Relaxed structures: amorphous Ni73Zr21Co6

A learned potential made each cell by melting and quenching, and DFT then relaxed it at 0 K.

A cell of the glass, with its volume free (6 Co, 73 Ni and 21 Zr atoms), relaxed in r2SCAN:
100
Lattice="10.8584 0 0 0 10.8584 0 0 0 10.8584" pbc="T T T"
Ni 3.606 0.193 0.163
Ni 7.2 9.63 0.208
Co 4.976 9.107 0.49
Ni 0.053 1.812 0.651
Ni 5.84 0.635 0.837
Ni 6.679 2.789 0.921
Ni 10.46 4.461 0.937
Ni 8.064 5.065 0.877
Ni 1.81 6.278 0.856
Co 1.729 3.485 0.956
Ni 5.573 4.858 1.022
Zr 10.269 7.108 0.954
Ni 3.954 2.545 1.057
Ni 4.281 6.797 1.227
Zr 8.654 0.643 1.452
Zr 2.366 8.931 1.49
Co 1.987 1.08 1.567
Ni 0.056 9.991 1.731
Zr 6.831 7.171 1.831
Ni 8.744 8.944 1.808
Ni 3.351 4.774 2.043
Ni 8.789 3.148 2.318
Ni 6.626 9.965 2.649
Zr 4.302 0.292 2.844
Co 0.145 2.59 2.811
Ni 9.296 5.495 2.86
Ni 4.721 8.464 2.876
Ni 7.102 4.536 2.955
Ni 6.862 1.548 3.084
Ni 2.836 6.912 3.112
Ni 2.518 2.616 3.346
Zr 5.009 3.335 3.334
Zr 0.958 5.049 3.253
Ni 5.148 5.959 3.398
Ni 0.583 8.155 3.504
Ni 9.061 7.615 3.634
Ni 9.538 9.925 3.786
Zr 1.043 0.231 3.915
Ni 9.248 1.547 4.022
Ni 2.781 9.054 4.225
Ni 6.881 8.233 4.277
Ni 3.214 4.911 4.531
Ni 9.52 3.906 4.608
Ni 7.224 2.969 4.924
Ni 5.118 9.711 4.853
Ni 10.246 6.19 5.022
Zr 7.492 5.823 5.114
Zr 7.501 10.807 5.143
Ni 3.309 0.355 5.218
Co 5.294 1.475 5.231
Ni 0.417 2.44 5.291
Ni 1.836 6.969 5.278
Zr 4.475 7.265 5.457
Ni 5.273 4.284 5.783
Ni 10.202 0.241 5.922
Ni 1.146 4.787 5.914
Ni 0.968 9.129 5.856
Zr 2.911 2.799 6.07
Zr 9.311 8.382 6.087
Ni 8.922 2.249 6.278
Ni 6.644 8.023 6.632
Ni 3.327 9.427 6.699
Ni 1.662 0.543 6.828
Ni 3.329 5.316 6.862
Ni 5.615 10.226 7.025
Ni 7.268 4.208 7.108
Ni 0.241 6.831 7.133
Zr 9.884 4.6 7.315
Zr 6.406 1.817 7.55
Ni 8.694 0.373 7.732
Co 3.918 0.854 7.682
Ni 0.053 2.024 7.677
Ni 5.54 5.962 7.668
Ni 7.919 6.484 8.021
Zr 2.431 7.368 7.955
Ni 4.487 3.604 8.07
Ni 1.747 4.132 8.184
Zr 0.207 9.926 8.263
Ni 4.901 8.33 8.399
Ni 8.701 2.706 8.573
Zr 7.539 9.231 8.678
Ni 9.858 7.589 8.894
Ni 2.895 9.847 9.074
Zr 2.214 1.859 9.428
Ni 5.371 10.646 9.406
Zr 6.738 4.363 9.599
Ni 0.749 5.854 9.583
Ni 9.938 0.956 9.665
Ni 0.068 3.411 9.692
Ni 9.296 5.308 9.764
Ni 7.453 1.07 9.89
Ni 5.072 2.13 9.894
Zr 3.491 4.931 10.099
Ni 5.694 6.827 10.087
Ni 1.072 8.243 10.102
Ni 3.397 7.672 10.195
Ni 8.066 7.331 10.444
Ni 9.616 9.473 10.478
Ni 1.092 10.642 10.592
Ni 8.853 2.924 10.835

A cell of the glass, with its volume free (6 Co, 73 Ni and 21 Zr atoms), relaxed in r2SCAN:
100
Lattice="10.861 0 0 0 10.861 0 0 0 10.861" pbc="T T T"
Ni 8.05 3.899 0.116
Zr 5.46 5.013 0.116
Zr 6.633 9.575 0.286
Ni 0.996 5.05 0.436
Ni 9.043 10.631 0.522
Ni 0.26 0.962 0.622
Ni 7.025 1.375 0.924
Ni 3.106 6.154 1.003
Ni 2.064 8.278 1.046
Ni 4.065 9.599 0.953
Ni 10.626 7.103 1.14
Ni 5.229 7.283 1.255
Ni 2.954 3.839 1.373
Ni 9.139 2.117 1.484
Ni 5.071 2.693 1.549
Zr 2.709 1.156 1.773
Ni 0.732 3.022 1.849
Zr 7.56 6.683 1.848
Ni 8.822 8.765 2.047
Zr 0.327 9.606 2.146
Ni 5.296 0.37 2.223
Zr 9.639 4.535 2.208
Ni 7.101 3.881 2.29
Ni 6.04 9.018 2.635
Co 3.639 7.675 2.796
Ni 10.731 1.13 2.995
Zr 1.385 5.713 3.024
Zr 8.233 0.117 3.137
Zr 4.803 4.801 3.238
Ni 3.334 9.97 3.194
Ni 6.328 2.003 3.499
Ni 9.917 7.117 3.496
Ni 2.382 3.218 3.707
Ni 8.611 2.728 3.835
Ni 1.653 8.302 3.915
Co 4.048 1.627 3.975
Ni 5.726 7.128 3.98
Ni 7.774 5.516 4.064
Ni 7.793 8.401 4.174
Ni 0.152 2.994 4.403
Ni 3.053 6.258 4.703
Zr 1.598 0.219 4.796
Co 10.048 5.067 4.816
Zr 5.535 10.223 4.768
Ni 10.411 9.233 4.888
Ni 3.817 8.427 5.092
Ni 9.85 0.948 5.202
Ni 6.405 3.707 5.228
Ni 7.443 1.234 5.452
Ni 3.886 4.034 5.456
Ni 0.587 6.889 5.493
Ni 1.499 4.553 5.744
Ni 9.108 7.299 5.781
Ni 5.095 1.859 6.044
Ni 2.694 2.111 5.967
Ni 8.941 3.242 6.031
Ni 5.044 6.064 5.969
Ni 6.424 8.007 6.214
Ni 1.818 8.874 6.228
Zr 8.334 9.799 6.458
Zr 7.609 5.486 6.601
Ni 3.581 10.693 6.616
Ni 0.19 10.519 6.986
Zr 0.282 2.598 7.092
Ni 10.212 5.523 7.149
Co 5.874 10.754 7.221
Zr 2.566 6.427 7.323
Ni 4.331 8.54 7.353
Ni 9.181 1.098 7.584
Zr 7.115 2.347 7.677
Ni 2.605 3.488 7.827
Zr 4.872 4.243 7.874
Zr 10.685 8.125 7.913
Ni 2.09 0.864 8.06
Ni 5.622 6.673 8.2
Ni 8.19 7.455 8.194
Ni 4.425 1.621 8.374
Ni 9.215 3.687 8.52
Ni 2.126 9.198 8.528
Ni 6.444 8.961 8.573
Ni 0.78 4.754 8.797
Ni 7.148 4.913 9.01
Ni 8.837 9.987 8.999
Ni 4.38 10.169 9.136
Co 0.013 0.437 9.218
Ni 6.702 0.418 9.366
Ni 2.969 5.165 9.704
Ni 8.771 1.634 9.929
Zr 9.535 5.863 9.949
Ni 1.325 7.025 9.904
Zr 3.952 7.791 9.898
Ni 6.294 2.709 9.955
Zr 1.741 2.554 10.051
Ni 4.05 3.079 10.233
Ni 6.847 7.106 10.171
Ni 0.281 9.226 10.402
Ni 2.265 10.679 10.424
Co 10.298 3.304 10.578
Ni 8.948 8.244 10.574
Ni 4.669 0.89 10.785

A cell of the glass, with its volume free (6 Co, 73 Ni and 21 Zr atoms), relaxed in r2SCAN:
100
Lattice="10.8588 0 0 0 10.8588 0 0 0 10.8588" pbc="T T T"
Ni 10.004 7.76 0.061
Ni 2.471 10.402 0.052
Ni 4.165 8.197 0.391
Ni 3.052 5.747 0.612
Ni 0.769 1.181 0.67
Zr 1.558 7.984 0.705
Ni 7.782 7.433 0.933
Zr 9.685 5.517 1.137
Ni 6.611 9.653 1.149
Ni 7.258 1.213 1.16
Co 1.735 3.603 1.243
Zr 9.151 10.047 1.243
Zr 9.567 2.477 1.509
Ni 7.407 3.965 1.496
Zr 5.58 5.857 1.657
Ni 2.798 1.115 2.077
Ni 0.901 10.072 2.057
Zr 4.784 2.827 2.238
Ni 1.216 5.948 2.258
Ni 10.12 7.816 2.46
Ni 5.633 8.059 2.477
Ni 5.518 0.448 2.552
Zr 3.617 9.616 2.629
Ni 3.324 7.015 2.698
Ni 3.077 4.638 2.839
Ni 0.612 1.474 3.006
Ni 8.162 6.139 3.055
Ni 7.862 8.534 3.079
Ni 0.535 3.819 3.274
Ni 7.661 10.798 3.311
Ni 7.121 2.265 3.363
Ni 8.956 3.891 3.638
Ni 6.617 4.506 3.814
Ni 9.262 1.493 3.862
Co 10.498 5.779 3.939
Ni 10.111 10.073 3.937
Zr 1.169 8.201 4.205
Ni 1.832 10.766 4.189
Ni 4.051 0.832 4.309
Ni 5.724 9.521 4.338
Ni 4.489 5.285 4.578
Zr 2.52 2.84 4.7
Ni 9.299 7.595 4.71
Ni 3.985 7.744 4.793
Ni 5.226 2.928 4.918
Ni 2.182 5.878 4.852
Zr 6.541 7.07 4.903
Ni 0.031 2.198 5.259
Co 8.039 9.405 5.321
Zr 6.519 0.711 5.59
Ni 8.064 2.797 5.726
Ni 0.451 4.364 5.867
Ni 9.305 0.485 6.02
Zr 8.845 5.253 6.026
Ni 0.121 6.715 6.136
Ni 6.208 4.731 6.193
Zr 3.84 9.86 6.241
Ni 10.284 9.11 6.261
Zr 1.099 0.174 6.594
Ni 4.021 1.56 6.623
Ni 3.865 4.025 6.718
Ni 2.097 8.049 6.731
Ni 5.995 8.723 6.865
Ni 8.544 7.694 7.113
Zr 4.273 6.587 7.18
Ni 6.074 2.6 7.255
Ni 1.884 2.66 7.345
Ni 1.869 5.586 7.284
Ni 7.826 9.965 7.582
Zr 10.115 2.562 7.772
Ni 7.944 1.368 7.923
Ni 6.807 6.355 7.879
Ni 7.852 4.132 8.022
Ni 5.623 0.133 8.152
Ni 10.013 10.662 8.225
Co 10.598 4.988 8.275
Ni 3.188 0.479 8.546
Ni 5.444 4.509 8.506
Zr 0.107 7.653 8.47
Ni 4.169 8.999 8.827
Ni 1.831 9.451 8.757
Ni 4.446 2.367 8.883
Ni 1.026 1.063 9.168
Zr 2.698 4.311 9.286
Ni 8.837 6.333 9.311
Co 2.654 7.165 9.278
Ni 8.898 8.944 9.38
Zr 6.503 8.292 9.61
Ni 4.798 6.299 9.834
Zr 6.913 2.628 9.94
Ni 7.437 10.834 9.905
Ni 9.502 1.258 10.131
Ni 9.097 3.962 10.09
Ni 0.442 3.168 10.161
Ni 6.949 5.334 10.284
Co 0.118 10.024 10.303
Ni 0.761 5.709 10.369
Ni 2.861 2.031 10.637
Zr 4.877 0.221 10.715
Ni 4.798 3.938 10.803

A cell of the glass, with its volume free (6 Co, 73 Ni and 21 Zr atoms), relaxed in r2SCAN:
100
Lattice="10.8628 0 0 0 10.8628 0 0 0 10.8628" pbc="T T T"
Ni 0.157 6.179 0.002
Ni 3.041 8.988 0.04
Ni 1.235 10.56 0.216
Zr 7.622 1.231 0.367
Ni 10.712 3.714 0.39
Ni 4.778 1.468 0.645
Co 10.288 1.487 0.685
Zr 6.862 5.21 0.698
Ni 6.889 7.779 0.672
Ni 9.838 10.049 1.041
Zr 2.068 1.994 1.177
Ni 9.31 7.778 1.187
Zr 4.163 4.287 1.369
Ni 9.251 5.478 1.466
Ni 3.034 6.808 1.472
Ni 4.898 8.97 1.528
Ni 8.752 3.179 1.733
Zr 1.06 8.408 1.746
Ni 7.616 9.663 1.867
Ni 6.319 2.761 2.124
Zr 1.095 5.111 2.145
Ni 3.147 10.569 2.056
Ni 5.788 0.224 2.354
Ni 5.393 6.617 2.353
Ni 0.502 0.199 2.462
Ni 8.999 0.816 2.653
Ni 4.188 1.973 2.902
Ni 0.008 2.558 2.885
Ni 7.747 7.245 2.924
Ni 7.318 4.797 3.096
Ni 10.206 6.888 3.363
Ni 2.574 3.593 3.553
Ni 9.816 4.572 3.623
Ni 6.031 8.885 3.597
Ni 3.498 5.732 3.698
Zr 3.578 8.199 3.716
Zr 9.592 9.329 3.696
Ni 2.062 1.343 3.751
Ni 1.723 9.981 4.095
Zr 8.334 2.613 4.315
Ni 7.34 10.808 4.268
Zr 5.285 3.919 4.431
Ni 1.174 5.552 4.556
Zr 4.658 0.161 4.733
Ni 10.583 0.856 4.708
Ni 5.838 6.584 4.736
Ni 1.088 7.866 4.784
Ni 8.195 5.992 4.851
Co 7.595 8.461 5.275
Ni 3.532 2.227 5.503
Zr 0.879 3.078 5.524
Ni 3.098 4.556 5.799
Ni 9.927 4.761 5.925
Ni 1.885 0.578 6.006
Ni 6.573 1.861 5.994
Ni 3.103 6.877 6
Ni 2.889 9.308 6.083
Ni 0.221 9.762 6.051
Ni 7.139 4.238 6.305
Zr 9.794 7.341 6.262
Zr 8.708 10.846 6.483
Zr 5.277 8.351 6.574
Ni 9.088 2.682 6.755
Ni 1.139 5.656 6.877
Ni 7.257 6.559 6.949
Ni 4.958 5.639 7.008
Ni 6.153 10.711 7.132
Ni 1.352 7.999 7.249
Ni 3.865 0.37 7.408
Ni 0.019 1.258 7.352
Zr 4.848 3.092 7.579
Ni 2.301 2.235 7.686
Ni 8.851 4.882 7.931
Ni 7.53 8.781 7.926
Ni 2.811 4.592 8.148
Ni 9.889 9.094 8.164
Co 7.382 2.629 8.36
Zr 1.526 10.272 8.428
Ni 3.654 8.846 8.47
Ni 10.756 6.735 8.563
Zr 0.279 4.086 8.7
Co 6.633 4.867 8.669
Ni 7.81 0.24 8.84
Ni 5.797 7.101 8.847
Ni 5.525 1.138 9.16
Ni 9.49 2.093 9.175
Zr 2.365 6.878 9.495
Zr 8.508 6.879 9.54
Co 10.116 0.014 9.71
Ni 1.046 1.796 9.664
Ni 4.505 5.091 9.686
Ni 3.534 2.747 9.832
Zr 5.687 9.606 9.908
Ni 3.355 0.328 9.965
Ni 8.504 4.002 10.182
Ni 10.86 8.5 10.23
Ni 5.955 3.175 10.313
Ni 8.342 9.317 10.294
Ni 2.123 4.501 10.606
Co 4.729 7.141 10.85

A cell of the glass, with its volume free (6 Co, 73 Ni and 21 Zr atoms), relaxed in r2SCAN:
100
Lattice="10.8598 0 0 0 10.8598 0 0 0 10.8598" pbc="T T T"
Zr 2.524 9.925 0.093
Ni 4.509 6.227 0.154
Ni 3.246 1.505 0.297
Ni 0.35 5.636 0.434
Ni 6.3 4.587 0.669
Ni 0.186 9.758 0.858
Zr 1.587 3.293 1.124
Ni 4.039 3.935 1.076
Zr 5.764 8.963 1.094
Co 7.285 6.781 1.239
Ni 8.709 8.79 1.175
Zr 5.546 1.64 1.277
Ni 7.851 2.749 1.34
Ni 2.536 5.83 1.332
Co 3.389 7.994 1.509
Ni 7.614 10.817 1.633
Zr 9.933 1.093 1.842
Ni 0.814 7.581 1.761
Ni 10.009 3.93 1.892
Ni 9.573 6.547 2.012
Ni 3.938 10.654 2.112
Ni 1.612 0.726 2.192
Zr 5.017 6.187 2.707
Ni 3.37 2.155 2.886
Ni 0.849 5.375 2.854
Ni 1.827 9.294 2.928
Zr 7.852 4.781 3.017
Ni 10.255 9.27 3.002
Ni 5.431 3.576 3.085
Ni 7.106 1.616 3.346
Ni 3.051 4.522 3.341
Ni 6.042 10.22 3.442
Ni 0.633 2.805 3.494
Ni 2.53 6.961 3.536
Zr 7.932 8.196 3.54
Co 4.161 8.77 3.584
Ni 9.161 2.665 3.929
Ni 8.548 10.765 3.854
Ni 2.987 0.123 4.195
Ni 10.067 4.906 4.306
Zr 0.2 7.44 4.644
Zr 0.441 0.252 4.668
Ni 6.367 5.592 4.893
Zr 5.1 1.346 4.987
Ni 6.05 8.014 5.034
Ni 6.8 3.204 5.053
Ni 4.51 4.034 5.274
Ni 1.734 5.303 5.348
Ni 2.387 8.828 5.296
Zr 2.277 2.767 5.431
Ni 8.508 6.616 5.54
Ni 9.527 9.399 5.529
Zr 3.965 6.67 5.732
Ni 6.864 10.282 5.704
Ni 4.529 9.635 5.771
Ni 10.613 3.044 5.851
Zr 8.556 1.333 6.063
Ni 8.502 4.307 6.061
Ni 2.614 0.348 6.508
Ni 10.491 5.53 6.549
Ni 0.796 9.588 6.782
Ni 6.32 6.701 6.989
Ni 4.023 2.396 7.262
Zr 7.871 8.531 7.275
Co 6.429 1.852 7.443
Zr 6.13 4.308 7.404
Ni 3.3 4.658 7.398
Ni 10.21 7.756 7.351
Ni 4.854 0.182 7.549
Ni 1.111 4.038 7.606
Zr 1.729 7.087 7.83
Ni 3.062 9.24 7.829
Ni 9.62 10.258 7.86
Zr 0.442 1.44 8.023
Ni 5.427 8.747 7.989
Ni 9.483 3.666 8.084
Ni 8.519 5.954 8.056
Ni 7.065 10.661 8.225
Ni 4.293 6.488 8.406
Ni 8.619 1.516 8.56
Co 2.965 0.62 8.856
Ni 10.762 5.73 8.923
Ni 0.759 9.615 9.146
Ni 2.632 2.872 9.272
Ni 4.987 1.923 9.456
Ni 4.695 4.297 9.562
Zr 6.56 6.743 9.63
Co 7.047 3.126 9.688
Ni 2.412 5.199 9.726
Ni 0.391 3.581 9.793
Ni 4.091 8.262 9.893
Ni 5.087 10.45 9.906
Ni 7.422 9.206 9.99
Zr 9.926 7.888 10.08
Ni 9.399 10.651 10.234
Ni 7.209 0.862 10.353
Ni 1.814 7.401 10.429
Ni 0.813 1.08 10.525
Ni 9.466 2.311 10.517
Zr 8.859 4.822 10.625

A cell of the glass, with its volume free (6 Co, 73 Ni and 21 Zr atoms), relaxed in r2SCAN:
100
Lattice="10.8626 0 0 0 10.8626 0 0 0 10.8626" pbc="T T T"
Ni 5.378 8.537 0.047
Ni 3.925 0.884 0.254
Ni 6.536 6.372 0.33
Ni 10.543 7.245 0.262
Ni 5.808 2.228 0.917
Ni 10.701 9.625 0.892
Ni 3.19 9.41 1.02
Ni 4.959 4.749 1.077
Ni 8.307 10.298 1.244
Co 10.2 1.117 1.4
Zr 2.39 5.122 1.398
Ni 8.651 6.04 1.411
Ni 7.252 4.003 1.521
Ni 3.478 2.676 1.664
Ni 9.781 3.709 1.8
Ni 4.462 7.3 1.773
Ni 1.474 7.879 1.883
Ni 1.075 2.671 2.038
Ni 6.852 8.203 1.972
Zr 5.221 10.397 2.222
Ni 0.032 5.899 2.313
Zr 1.686 0.033 2.568
Zr 7.813 1.555 2.598
Zr 9.464 8.157 2.594
Ni 6.507 5.962 2.704
Ni 9.898 10.503 3.163
Ni 4.206 5.593 3.303
Ni 3.125 8.744 3.341
Ni 3.757 1.258 3.542
Zr 5.411 3.401 3.521
Ni 10.063 2.134 3.65
Ni 7.39 9.841 3.637
Ni 2.773 3.681 3.675
Ni 0.361 4.175 3.926
Zr 8.678 4.86 3.863
Ni 0.827 8.902 4.256
Ni 1.496 1.95 4.428
Zr 1.932 6.248 4.382
Zr 5.262 7.714 4.386
Ni 7.757 7.427 4.486
Co 10.249 6.828 4.578
Ni 6.091 1.088 4.687
Ni 4.579 10.179 4.812
Ni 7.765 2.824 4.941
Ni 8.657 0.631 4.98
Ni 0.143 0.245 5.087
Ni 6.418 5.303 5.19
Ni 9.393 9.143 5.212
Ni 4.039 4.627 5.508
Ni 3.598 2.14 5.649
Ni 2.782 8.202 5.641
Ni 1.752 3.873 5.891
Ni 10.122 2.659 5.98
Ni 10.658 5.176 6.155
Zr 6.967 9.894 6.226
Zr 2.501 10.59 6.173
Ni 5.762 2.964 6.266
Ni 8.728 6.577 6.415
Ni 4.231 6.628 6.595
Ni 6.498 7.328 6.769
Zr 0.279 7.923 6.822
Ni 7.531 1.497 6.926
Ni 1.366 1.792 6.869
Ni 4.927 0.671 7.015
Ni 4.631 8.941 6.977
Zr 8.196 4.203 7.13
Ni 2.078 5.886 7.204
Zr 9.91 0.103 7.314
Ni 5.76 4.992 7.455
Zr 3.606 3.603 7.812
Ni 8.518 8.463 7.76
Ni 2.616 8.127 8.073
Zr 0.433 4.019 8.347
Ni 1.345 10.284 8.443
Ni 9.034 2.265 8.673
Co 9.777 6.355 8.667
Co 6.302 8.965 8.688
Ni 2.947 1.403 8.834
Ni 7.394 6.377 8.762
Ni 7.877 10.743 8.891
Ni 0.539 1.526 8.978
Zr 6.047 1.84 9.05
Zr 4.753 6.634 9.157
Ni 10.398 8.82 9.201
Ni 1.102 6.761 9.269
Zr 3.915 9.998 9.306
Ni 2.601 5.064 9.659
Ni 6.067 4.41 9.784
Co 9.863 0.221 10.136
Ni 4.128 3.211 10.31
Zr 8.587 4.512 10.268
Ni 1.517 8.904 10.322
Zr 8.188 8.311 10.458
Ni 10.39 2.683 10.628
Ni 1.862 2.919 10.558
Ni 1.535 0.45 10.845
Co 8.121 1.698 10.829
Ni 0.23 4.982 10.841
Ni 3.01 7.282 10.754
Ni 6.321 10.763 10.781
